Relaxed structures from a DFT study of NC(O)O adsorbed on Cu(111)

They can include metastable forms and reference structures, such as a clean host or a free molecule. Learned potentials proposed many of the starting structures, and made any amorphous part.

A slab (CCu64NO2), relaxed in rev-vdW-DF2 with the first 32 atoms held:
68
Lattice="10.2041 0 0 -5.102 8.837 0 0 0 22.5" pbc="T T F"
Cu 1.276 0.736 6
Cu 3.826 0.736 6
Cu 6.378 0.736 6
Cu 8.929 0.736 6
Cu 0 2.946 6
Cu 2.551 2.946 6
Cu 5.102 2.946 6
Cu 7.653 2.946 6
Cu -1.276 5.155 6
Cu 1.275 5.155 6
Cu 3.826 5.155 6
Cu 6.378 5.155 6
Cu -2.551 7.364 6
Cu 0 7.364 6
Cu 2.551 7.364 6
Cu 5.102 7.364 6
Cu 0 0 8.083
Cu 2.551 0 8.083
Cu 5.102 0 8.083
Cu 7.653 0 8.083
Cu -1.276 2.209 8.083
Cu 1.275 2.209 8.083
Cu 3.826 2.209 8.083
Cu 6.378 2.209 8.083
Cu -2.551 4.418 8.083
Cu 0 4.418 8.083
Cu 2.551 4.418 8.083
Cu 5.102 4.418 8.083
Cu -3.827 6.628 8.083
Cu -1.276 6.628 8.083
Cu 1.276 6.628 8.083
Cu 3.826 6.628 8.083
Cu 5.082 1.497 10.14
Cu 7.636 1.49 10.145
Cu -1.316 3.692 10.138
Cu 1.249 3.696 10.137
Cu 3.818 3.694 10.147
Cu -2.588 5.899 10.133
Cu -0.042 5.898 10.126
Cu 2.529 5.902 10.145
Cu 5.082 5.911 10.147
Cu -1.306 8.106 10.137
Cu 1.247 8.114 10.143
Cu 3.807 8.119 10.149
Cu 0.007 1.474 10.192
Cu 2.523 1.484 10.163
Cu 6.316 3.681 10.201
Cu -3.849 8.144 10.194
Cu 3.835 0.644 12.156
Cu 6.388 0.739 12.181
Cu 8.901 0.756 12.21
Cu -0.075 2.993 12.193
Cu 7.608 2.963 12.213
Cu 2.459 3.068 12.163
Cu -1.321 5.168 12.207
Cu 1.219 5.204 12.182
Cu 3.804 5.228 12.19
Cu 6.337 5.17 12.211
Cu -2.587 7.331 12.193
Cu -0.022 7.351 12.181
Cu 2.522 7.387 12.211
Cu 5.073 7.389 12.21
Cu 1.248 0.755 12.409
Cu 5.09 2.988 12.425
N 3.633 2.123 13.34
O 1.746 1.122 14.268
C 2.884 1.737 14.503
O 3.333 1.994 15.61

A slab (CCu64NO2), relaxed in rev-vdW-DF2 with the first 32 atoms held:
68
Lattice="10.2041 0 0 -5.102 8.837 0 0 0 22.5" pbc="T T F"
Cu 1.276 0.736 6
Cu 3.826 0.736 6
Cu 6.378 0.736 6
Cu 8.929 0.736 6
Cu 0 2.946 6
Cu 2.551 2.946 6
Cu 5.102 2.946 6
Cu 7.653 2.946 6
Cu -1.276 5.155 6
Cu 1.275 5.155 6
Cu 3.826 5.155 6
Cu 6.378 5.155 6
Cu -2.551 7.364 6
Cu 0 7.364 6
Cu 2.551 7.364 6
Cu 5.102 7.364 6
Cu 0 0 8.083
Cu 2.551 0 8.083
Cu 5.102 0 8.083
Cu 7.653 0 8.083
Cu -1.276 2.209 8.083
Cu 1.275 2.209 8.083
Cu 3.826 2.209 8.083
Cu 6.378 2.209 8.083
Cu -2.551 4.418 8.083
Cu 0 4.418 8.083
Cu 2.551 4.418 8.083
Cu 5.102 4.418 8.083
Cu -3.827 6.628 8.083
Cu -1.276 6.628 8.083
Cu 1.276 6.628 8.083
Cu 3.826 6.628 8.083
Cu -0.025 1.489 10.137
Cu 5.082 1.496 10.136
Cu 7.627 1.505 10.126
Cu -1.304 3.712 10.138
Cu 6.353 3.71 10.133
Cu -0.023 5.897 10.145
Cu 2.525 5.899 10.149
Cu 5.075 5.899 10.147
Cu -3.841 8.102 10.148
Cu -1.307 8.105 10.14
Cu 1.25 8.118 10.143
Cu 3.806 8.114 10.145
Cu 2.527 1.491 10.163
Cu 1.278 3.675 10.192
Cu 3.778 3.68 10.193
Cu -2.581 5.946 10.201
Cu 1.125 0.755 12.166
Cu 3.912 0.774 12.153
Cu 6.379 0.762 12.18
Cu 8.858 0.761 12.182
Cu -0.078 2.987 12.193
Cu 5.114 2.993 12.193
Cu 7.62 2.978 12.207
Cu -1.313 5.185 12.213
Cu 1.245 5.168 12.21
Cu 3.79 5.168 12.21
Cu 6.344 5.182 12.211
Cu 5.028 7.347 12.19
Cu 0.004 7.353 12.181
Cu 2.517 7.378 12.211
Cu 2.522 2.959 12.409
Cu -2.592 7.353 12.425
N 2.532 0.211 13.339
O 2.468 2.344 14.268
C 2.506 1.052 14.503
O 2.521 0.535 15.61

A slab (CCu64NO2), relaxed in rev-vdW-DF2 with the first 32 atoms held:
68
Lattice="10.2041 0 0 -5.102 8.837 0 0 0 22.5" pbc="T T F"
Cu 1.276 0.736 6
Cu 3.826 0.736 6
Cu 6.378 0.736 6
Cu 8.929 0.736 6
Cu 0 2.946 6
Cu 2.551 2.946 6
Cu 5.102 2.946 6
Cu 7.653 2.946 6
Cu -1.276 5.155 6
Cu 1.275 5.155 6
Cu 3.826 5.155 6
Cu 6.378 5.155 6
Cu -2.551 7.364 6
Cu 0 7.364 6
Cu 2.551 7.364 6
Cu 5.102 7.364 6
Cu 0 0 8.083
Cu 2.551 0 8.083
Cu 5.102 0 8.083
Cu 7.653 0 8.083
Cu -1.276 2.209 8.083
Cu 1.275 2.209 8.083
Cu 3.826 2.209 8.083
Cu 6.378 2.209 8.083
Cu -2.551 4.418 8.083
Cu 0 4.418 8.083
Cu 2.551 4.418 8.083
Cu 5.102 4.418 8.083
Cu -3.827 6.628 8.083
Cu -1.276 6.628 8.083
Cu 1.276 6.628 8.083
Cu 3.826 6.628 8.083
Cu 5.019 1.53 10.071
Cu 7.689 1.522 10.083
Cu 1.252 3.698 10.137
Cu -2.568 5.906 10.148
Cu 5.082 5.905 10.146
Cu 1.261 8.038 10.068
Cu -3.844 8.118 10.147
Cu -0.028 1.481 10.182
Cu 2.541 1.474 10.193
Cu -1.309 3.697 10.181
Cu 3.817 3.699 10.186
Cu 6.361 3.674 10.201
Cu -0.032 5.92 10.192
Cu 2.535 5.912 10.186
Cu -1.275 8.127 10.199
Cu 3.789 8.125 10.196
Cu 6.351 0.754 11.789
Cu 1.257 0.751 12.216
Cu -0.016 2.968 12.217
Cu 2.511 2.978 12.223
Cu -1.302 5.177 12.212
Cu 1.252 5.159 12.22
Cu 3.808 5.176 12.229
Cu 6.356 5.191 12.206
Cu -2.596 7.369 12.193
Cu 5.101 7.369 12.205
Cu 8.939 0.757 12.318
Cu 5.065 2.997 12.32
Cu 7.647 2.989 12.329
Cu 2.548 7.352 12.318
Cu 3.775 0.795 12.389
Cu -0.012 7.332 12.39
N 5.277 0.128 13.442
C 6.437 0.78 13.8
O 7.581 0.106 13.883
O 6.458 2.098 13.911

A slab (CCu64NO2), relaxed in rev-vdW-DF2 with the first 32 atoms held:
68
Lattice="10.2041 0 0 -5.102 8.837 0 0 0 22.5" pbc="T T F"
Cu 1.276 0.736 6
Cu 3.826 0.736 6
Cu 6.378 0.736 6
Cu 8.929 0.736 6
Cu 0 2.946 6
Cu 2.551 2.946 6
Cu 5.102 2.946 6
Cu 7.653 2.946 6
Cu -1.276 5.155 6
Cu 1.275 5.155 6
Cu 3.826 5.155 6
Cu 6.378 5.155 6
Cu -2.551 7.364 6
Cu 0 7.364 6
Cu 2.551 7.364 6
Cu 5.102 7.364 6
Cu 0 0 8.083
Cu 2.551 0 8.083
Cu 5.102 0 8.083
Cu 7.653 0 8.083
Cu -1.276 2.209 8.083
Cu 1.275 2.209 8.083
Cu 3.826 2.209 8.083
Cu 6.378 2.209 8.083
Cu -2.551 4.418 8.083
Cu 0 4.418 8.083
Cu 2.551 4.418 8.083
Cu 5.102 4.418 8.083
Cu -3.827 6.628 8.083
Cu -1.276 6.628 8.083
Cu 1.276 6.628 8.083
Cu 3.826 6.628 8.083
Cu 2.554 1.506 10.124
Cu 5.089 1.507 10.128
Cu 6.339 3.712 10.13
Cu -2.581 5.888 10.125
Cu -0.019 5.897 10.146
Cu 2.526 5.9 10.147
Cu -3.857 8.088 10.115
Cu -1.299 8.117 10.141
Cu 1.262 8.115 10.143
Cu -0.018 1.491 10.181
Cu 7.651 1.48 10.158
Cu -1.286 3.685 10.158
Cu 1.249 3.666 10.22
Cu 3.779 3.7 10.176
Cu 5.064 5.944 10.198
Cu 3.817 8.112 10.176
Cu 1.43 0.642 12.05
Cu 3.883 0.733 12.175
Cu 6.325 0.758 12.187
Cu 5.067 2.978 12.206
Cu 7.552 2.995 12.181
Cu -1.329 5.202 12.194
Cu 1.253 5.181 12.213
Cu 3.801 5.195 12.22
Cu 6.327 5.191 12.21
Cu -2.527 7.317 12.166
Cu -0.012 7.367 12.211
Cu 2.494 7.351 12.192
Cu 8.768 0.748 12.265
Cu 2.55 2.965 12.335
Cu -0.138 3.078 12.285
Cu 5.113 7.406 12.461
N 0.003 0.276 13.459
C 0.577 1.444 13.945
O 1.903 1.541 13.927
O -0.145 2.463 14.234

A slab (CCu64NO2), relaxed in rev-vdW-DF2 with the first 32 atoms held:
68
Lattice="10.2041 0 0 -5.102 8.837 0 0 0 22.5" pbc="T T F"
Cu 1.276 0.736 6
Cu 3.826 0.736 6
Cu 6.378 0.736 6
Cu 8.929 0.736 6
Cu 0 2.946 6
Cu 2.551 2.946 6
Cu 5.102 2.946 6
Cu 7.653 2.946 6
Cu -1.276 5.155 6
Cu 1.275 5.155 6
Cu 3.826 5.155 6
Cu 6.378 5.155 6
Cu -2.551 7.364 6
Cu 0 7.364 6
Cu 2.551 7.364 6
Cu 5.102 7.364 6
Cu 0 0 8.083
Cu 2.551 0 8.083
Cu 5.102 0 8.083
Cu 7.653 0 8.083
Cu -1.276 2.209 8.083
Cu 1.275 2.209 8.083
Cu 3.826 2.209 8.083
Cu 6.378 2.209 8.083
Cu -2.551 4.418 8.083
Cu 0 4.418 8.083
Cu 2.551 4.418 8.083
Cu 5.102 4.418 8.083
Cu -3.827 6.628 8.083
Cu -1.276 6.628 8.083
Cu 1.276 6.628 8.083
Cu 3.826 6.628 8.083
Cu -0.024 1.489 10.133
Cu 5.087 1.489 10.144
Cu -1.301 3.702 10.128
Cu 6.34 3.69 10.139
Cu -2.589 5.898 10.128
Cu -0.02 5.907 10.148
Cu 2.53 5.912 10.145
Cu 5.064 5.902 10.136
Cu -3.849 8.104 10.127
Cu -1.297 8.116 10.147
Cu 1.256 8.118 10.15
Cu 2.526 1.496 10.165
Cu 7.664 1.477 10.192
Cu 1.264 3.695 10.172
Cu 3.762 3.677 10.193
Cu 3.806 8.143 10.19
Cu 1.271 0.658 12.153
Cu 3.832 0.735 12.19
Cu 6.364 0.754 12.216
Cu 5.063 2.958 12.206
Cu 7.571 2.991 12.193
Cu -0.095 3.064 12.169
Cu -1.325 5.206 12.18
Cu 1.248 5.225 12.192
Cu 3.783 5.175 12.203
Cu 6.335 5.171 12.202
Cu 5.063 7.326 12.196
Cu -2.568 7.358 12.181
Cu -0.026 7.391 12.218
Cu 2.524 7.399 12.213
Cu 2.518 2.964 12.403
Cu 8.883 0.735 12.475
N 0.156 1.614 13.373
O 2.045 2.634 14.272
C 0.917 2.011 14.522
O 0.483 1.755 15.635
